Relaxed structures from a DFT study of N on O's site next to Sn on Hf's site in HfO2 (P21/c); at a 3-fold site of O

They can include metastable forms, forms that only their symmetry keeps from distorting, and reference structures, such as a clean host or a free molecule. Many lattices were held, and may come from another functional. Learned potentials proposed many of the starting structures, and made any amorphous part.

A supercell with the defect (31 Hf, 1 N, 63 O and 1 Sn atoms, charge +4, net moment 1 μB), relaxed in r2SCAN:
96
Lattice="1.7293 0 -10.4475 9.3624 0 5.2101 -5.1136 -10.3633 0.0068" pbc="T T T"
Hf -2.59 -10.319 -8.815
O -0.822 -6.092 -8.656
N -1.118 -7.296 -8.051
O 1.122 -9.018 -7.928
O 1.022 -3.846 -7.932
O 1.546 -6.47 -7.751
O 1.534 -1.374 -7.744
O -1.831 -9.562 -7.022
O 3.325 -4.328 -6.998
Hf 5.07 -5.363 -6.765
Hf 5.093 -0.177 -6.762
O -1.12 -7.082 -6.719
Hf 0.069 -5.195 -6.72
Hf 2.208 -7.989 -6.3
Hf 2.232 -2.769 -6.26
Hf 7.282 -2.813 -6.343
O 3.937 -6.926 -6.052
O 3.936 -1.711 -6.074
O 0.601 -9.092 -5.333
O 0.647 -3.887 -5.29
O 5.677 -3.893 -5.33
O 6.112 -9.039 -5.203
O 6.244 -6.397 -5.15
O 0.932 -6.427 -5.144
O 6.234 -1.251 -5.138
O 1.118 -1.239 -5.114
O -2.173 -8.569 -4.511
O 2.925 -8.624 -4.407
O 8.029 -3.532 -4.437
O 2.917 -3.409 -4.369
Hf 9.719 -2.417 -4.202
Hf 4.647 -7.537 -4.147
Hf -0.449 -2.374 -4.11
Hf 4.642 -2.326 -4.135
Hf -0.412 -7.65 -4.038
Hf 1.775 -10.188 -3.711
Hf -3.353 -10.123 -3.697
Hf 1.752 -4.965 -3.67
Hf 6.717 -4.892 -3.734
O -1.626 -6.094 -3.451
O 3.476 -6.022 -3.457
O 8.598 -0.894 -3.443
O 3.495 -0.784 -3.444
O 5.221 -9.059 -2.72
O 0.21 -9.043 -2.701
O 0.16 -3.863 -2.698
O 5.27 -3.824 -2.715
O 0.684 -6.542 -2.495
O 5.75 -6.52 -2.539
O 0.709 -1.326 -2.503
O 5.788 -1.337 -2.514
O 2.482 -9.562 -1.785
O -2.606 -9.443 -1.782
O 2.458 -4.357 -1.766
O 7.595 -4.384 -1.796
Hf -0.9 -5.389 -1.546
Hf 4.207 -5.382 -1.521
Hf 9.293 -0.265 -1.52
Hf 4.217 -0.226 -1.527
Hf 6.261 -8.061 -1.131
Hf 1.391 -8.01 -1.116
Hf 1.324 -2.798 -1.087
Hf 6.429 -2.805 -1.074
O 3.095 -6.958 -0.853
O 3.071 -1.753 -0.851
O 8.171 -1.779 -0.811
O -2.066 -6.994 -0.632
O -0.238 -9.109 -0.095
O 4.818 -9.13 -0.096
O -0.249 -3.952 -0.101
O 4.854 -3.918 -0.101
O 0.332 -6.41 0.086
O 5.381 -6.446 0.068
O 0.191 -1.272 0.097
O 5.384 -1.248 0.098
O 2.019 -8.593 0.841
O 7.185 -3.452 0.819
O 2.03 -3.34 0.861
Hf -0.988 -7.575 1.053
Hf 3.761 -7.547 1.076
Hf 3.805 -2.35 1.069
Hf 6.013 -4.963 1.498
Hf 0.937 -4.907 1.521
Hf 0.934 -10.19 1.554
O 2.678 -0.659 1.667
O 2.646 -5.981 1.761
O 7.771 -0.847 1.816
O 4.413 -9.011 2.509
O 4.436 -3.837 2.497
O 4.917 -6.503 2.673
O 4.9 -1.328 2.703
O 6.727 -4.378 3.42
O 1.669 -9.51 3.474
Hf 8.505 -0.223 3.689
Sn 5.571 -7.882 4.001
O 7.288 -1.759 4.366

A supercell with the defect (31 Hf, 1 N, 63 O and 1 Sn atoms, charge +4, net moment 1 μB), relaxed in HSE06:
96
Lattice="1.7293 0 -10.4475 9.3624 0 5.2101 -5.1136 -10.3633 0.0068" pbc="T T T"
Hf -2.594 -10.325 -8.81
O 4.391 -0.686 -8.756
O -0.825 -6.092 -8.652
N -1.103 -7.277 -8.052
O 1.134 -9.022 -7.937
O 1.032 -3.849 -7.937
O 1.538 -6.47 -7.749
O 1.527 -1.37 -7.736
O -1.825 -9.549 -7.039
O 3.338 -4.308 -7.015
Hf 5.065 -5.364 -6.762
Hf 5.087 -0.177 -6.762
O -1.131 -7.067 -6.739
Hf 0.072 -5.186 -6.725
Hf 2.213 -7.994 -6.301
Hf 2.239 -2.766 -6.256
Hf 7.284 -2.813 -6.344
O 3.926 -1.694 -6.053
O 3.92 -6.905 -6.031
O 0.612 -9.088 -5.339
O 0.658 -3.883 -5.298
O 5.686 -3.888 -5.335
O 6.137 -9.036 -5.205
O 0.914 -6.423 -5.139
O 6.225 -6.392 -5.141
O 6.224 -1.251 -5.131
O 1.108 -1.242 -5.106
O -2.163 -8.579 -4.526
O 8.034 -3.541 -4.455
O 2.941 -8.645 -4.429
O 2.927 -3.424 -4.384
Hf 9.712 -2.419 -4.204
Hf 4.644 -7.531 -4.145
Hf -0.452 -2.376 -4.11
Hf 4.641 -2.325 -4.134
Hf -0.412 -7.652 -4.033
Hf 1.783 -10.189 -3.712
Hf -3.347 -10.124 -3.697
Hf 1.756 -4.964 -3.669
Hf 6.719 -4.886 -3.737
O -1.635 -6.111 -3.432
O 3.462 -6.042 -3.437
O 8.588 -0.913 -3.423
O 3.485 -0.799 -3.429
O 5.228 -9.06 -2.722
O 0.221 -9.045 -2.708
O 0.168 -3.87 -2.703
O 5.278 -3.826 -2.721
O 0.675 -6.543 -2.489
O 5.742 -6.518 -2.532
O 0.7 -1.328 -2.497
O 5.778 -1.336 -2.507
O 2.494 -9.544 -1.803
O -2.596 -9.43 -1.8
O 7.609 -4.361 -1.815
O 2.469 -4.341 -1.785
Hf -0.902 -5.388 -1.547
Hf 4.205 -5.384 -1.52
Hf 9.287 -0.266 -1.518
Hf 4.213 -0.228 -1.529
Hf 6.262 -8.065 -1.133
Hf 1.396 -8.012 -1.116
Hf 1.33 -2.801 -1.086
Hf 6.433 -2.807 -1.072
O 3.084 -6.941 -0.832
O 8.156 -1.756 -0.786
O 3.061 -1.736 -0.833
O -2.078 -6.996 -0.62
O -0.233 -9.103 -0.1
O 4.828 -9.131 -0.101
O -0.239 -3.95 -0.106
O 4.866 -3.919 -0.107
O 5.372 -6.451 0.076
O 0.324 -6.412 0.091
O 0.178 -1.273 0.104
O 5.374 -1.25 0.106
O 2.032 -8.615 0.822
O 7.198 -3.474 0.8
O 2.044 -3.363 0.841
Hf -0.987 -7.576 1.051
Hf 3.758 -7.549 1.077
Hf 3.804 -2.351 1.069
Hf 6.018 -4.965 1.501
Hf 0.942 -4.908 1.523
Hf 0.938 -10.191 1.556
O 2.635 -6.002 1.783
O 7.757 -0.872 1.839
O 4.423 -9.018 2.503
O 4.447 -3.841 2.493
O 4.91 -6.508 2.686
O 4.89 -1.328 2.71
O 6.738 -4.365 3.407
O 1.683 -9.494 3.455
Hf 8.502 -0.229 3.685
Sn 5.576 -7.886 3.997
O 7.276 -1.744 4.384

A supercell with the defect (31 Hf, 1 N, 63 O and 1 Sn atoms, charge +4, net moment 1 μB), relaxed in PBEsol:
96
Lattice="1.7293 0 -10.4475 9.3624 0 5.2101 -5.1136 -10.3633 0.0068" pbc="T T T"
Hf -2.591 -10.316 -8.814
O 4.404 -0.666 -8.771
O -0.825 -6.092 -8.66
N -1.111 -7.298 -8.055
O 1.122 -9.02 -7.922
O 1.025 -3.842 -7.93
O 1.543 -6.468 -7.747
O 1.532 -1.373 -7.746
O -1.828 -9.562 -7.022
O 3.329 -4.324 -7.002
Hf 5.069 -5.367 -6.765
Hf 5.096 -0.182 -6.759
O -1.112 -7.085 -6.725
Hf 0.071 -5.194 -6.721
Hf 2.206 -7.993 -6.298
Hf 2.23 -2.773 -6.26
Hf 7.28 -2.818 -6.344
O 3.931 -1.707 -6.068
O 3.929 -6.92 -6.048
O 0.602 -9.093 -5.328
O 0.649 -3.886 -5.286
O 5.676 -3.891 -5.332
O 6.102 -9.044 -5.207
O 6.238 -6.394 -5.153
O 0.927 -6.426 -5.142
O 6.233 -1.25 -5.14
O 1.116 -1.239 -5.116
O -2.17 -8.567 -4.515
O 2.927 -8.625 -4.409
O 8.031 -3.532 -4.439
O 2.92 -3.412 -4.372
Hf 9.72 -2.411 -4.202
Hf 4.648 -7.532 -4.148
Hf -0.445 -2.369 -4.109
Hf 4.644 -2.321 -4.135
Hf -0.41 -7.646 -4.033
Hf 1.773 -10.183 -3.711
Hf -3.353 -10.117 -3.703
Hf 1.751 -4.961 -3.67
Hf 6.713 -4.887 -3.737
O 3.475 -6.023 -3.452
O -1.63 -6.096 -3.444
O 8.595 -0.893 -3.441
O 3.493 -0.786 -3.441
O 5.221 -9.057 -2.723
O 0.211 -9.042 -2.696
O 0.16 -3.863 -2.695
O 5.27 -3.821 -2.713
O 0.684 -6.541 -2.493
O 5.753 -6.518 -2.542
O 0.709 -1.326 -2.506
O 5.788 -1.337 -2.514
O 2.484 -9.56 -1.787
O -2.602 -9.448 -1.79
O 2.462 -4.355 -1.77
O 7.597 -4.384 -1.802
Hf -0.898 -5.394 -1.543
Hf 4.21 -5.386 -1.52
Hf 9.295 -0.267 -1.521
Hf 4.219 -0.232 -1.525
Hf 6.263 -8.062 -1.139
Hf 1.387 -8.015 -1.113
Hf 1.321 -2.803 -1.088
Hf 6.428 -2.81 -1.074
O 3.091 -6.955 -0.851
O 3.067 -1.752 -0.847
O 8.168 -1.777 -0.808
O -2.06 -6.994 -0.632
O -0.237 -9.113 -0.09
O 4.821 -9.13 -0.101
O -0.249 -3.952 -0.099
O 4.856 -3.918 -0.101
O 0.332 -6.407 0.087
O 5.381 -6.445 0.065
O 0.193 -1.273 0.096
O 5.384 -1.249 0.098
O 2.022 -8.594 0.839
O 7.19 -3.455 0.815
O 2.034 -3.345 0.856
Hf -0.989 -7.575 1.06
Hf 3.764 -7.542 1.072
Hf 3.807 -2.347 1.07
Hf 6.013 -4.958 1.497
Hf 0.935 -4.903 1.52
Hf 0.932 -10.185 1.555
O 2.642 -5.983 1.763
O 7.767 -0.849 1.819
O 4.414 -9.014 2.5
O 4.437 -3.837 2.497
O 4.912 -6.501 2.668
O 4.901 -1.329 2.703
O 6.729 -4.375 3.419
O 1.672 -9.507 3.47
Hf 8.507 -0.226 3.689
Sn 5.573 -7.885 3.998
O 7.286 -1.755 4.368

A supercell with the defect (31 Hf, 1 N, 63 O and 1 Sn atoms, charge +4, net moment 1 μB), relaxed in RPBE:
96
Lattice="1.7293 0 -10.4475 9.3624 0 5.2101 -5.1136 -10.3633 0.0068" pbc="T T T"
Hf -2.575 -10.306 -8.822
O -0.825 -6.108 -8.679
N -1.136 -7.327 -8.072
O 1.113 -9.011 -7.913
O 1.003 -3.841 -7.926
O 1.559 -6.467 -7.757
O 1.55 -1.38 -7.759
O -1.852 -9.594 -6.983
O 3.296 -4.372 -6.96
Hf 5.073 -5.361 -6.766
Hf 5.096 -0.174 -6.762
O -1.099 -7.118 -6.731
Hf 0.062 -5.202 -6.717
Hf 2.204 -7.981 -6.297
Hf 2.227 -2.771 -6.264
Hf 7.281 -2.813 -6.341
O 3.968 -6.97 -6.093
O 3.96 -1.749 -6.117
O 0.582 -9.096 -5.324
O 0.634 -3.895 -5.277
O 5.661 -3.899 -5.322
O 6.087 -9.038 -5.2
O 0.947 -6.43 -5.153
O 6.262 -6.396 -5.157
O 1.133 -1.234 -5.125
O 6.248 -1.248 -5.148
O -2.192 -8.543 -4.486
O 2.89 -8.576 -4.366
O 8.015 -3.51 -4.402
O 2.892 -3.373 -4.336
Hf 9.726 -2.411 -4.203
Hf 4.647 -7.54 -4.15
Hf -0.445 -2.369 -4.11
Hf 4.642 -2.326 -4.138
Hf -0.413 -7.646 -4.038
Hf 1.769 -10.186 -3.711
Hf -3.355 -10.121 -3.696
Hf 1.749 -4.965 -3.671
Hf 6.709 -4.896 -3.728
O -1.607 -6.06 -3.484
O 3.503 -5.978 -3.498
O 8.622 -0.852 -3.484
O 3.518 -0.751 -3.477
O 5.209 -9.055 -2.719
O 0.195 -9.038 -2.687
O 0.147 -3.853 -2.689
O 5.255 -3.818 -2.704
O 0.698 -6.543 -2.504
O 5.755 -6.524 -2.544
O 0.725 -1.325 -2.51
O 5.803 -1.342 -2.523
O -2.625 -9.475 -1.75
O 7.566 -4.433 -1.758
O 2.455 -9.605 -1.745
O 2.43 -4.395 -1.728
Hf -0.899 -5.388 -1.546
Hf 4.207 -5.378 -1.518
Hf 9.299 -0.266 -1.525
Hf 4.219 -0.229 -1.526
Hf 6.252 -8.057 -1.126
Hf 1.389 -8.011 -1.116
Hf 1.318 -2.795 -1.087
Hf 6.428 -2.804 -1.073
O 3.124 -6.999 -0.892
O 3.092 -1.791 -0.885
O 8.204 -1.826 -0.856
O -2.042 -7.008 -0.657
O -0.245 -9.123 -0.09
O 4.801 -9.133 -0.088
O -0.262 -3.955 -0.092
O 4.837 -3.918 -0.09
O 0.344 -6.402 0.075
O 5.393 -6.437 0.062
O 0.207 -1.26 0.088
O 5.4 -1.246 0.09
O 1.985 -8.544 0.883
O 7.162 -3.409 0.855
O 1.996 -3.285 0.908
Hf -0.983 -7.58 1.051
Hf 3.76 -7.543 1.076
Hf 3.803 -2.345 1.071
Hf 6.01 -4.957 1.498
Hf 0.934 -4.904 1.521
Hf 0.932 -10.19 1.556
O 2.713 -0.591 1.618
O 2.673 -5.933 1.718
O 7.802 -0.797 1.776
O 4.399 -9.003 2.516
O 4.42 -3.827 2.507
O 4.925 -6.501 2.66
O 4.911 -1.33 2.694
O 1.643 -9.547 3.518
O 6.704 -4.409 3.452
Hf 8.509 -0.211 3.695
Sn 5.573 -7.881 4.005
O 7.313 -1.791 4.328
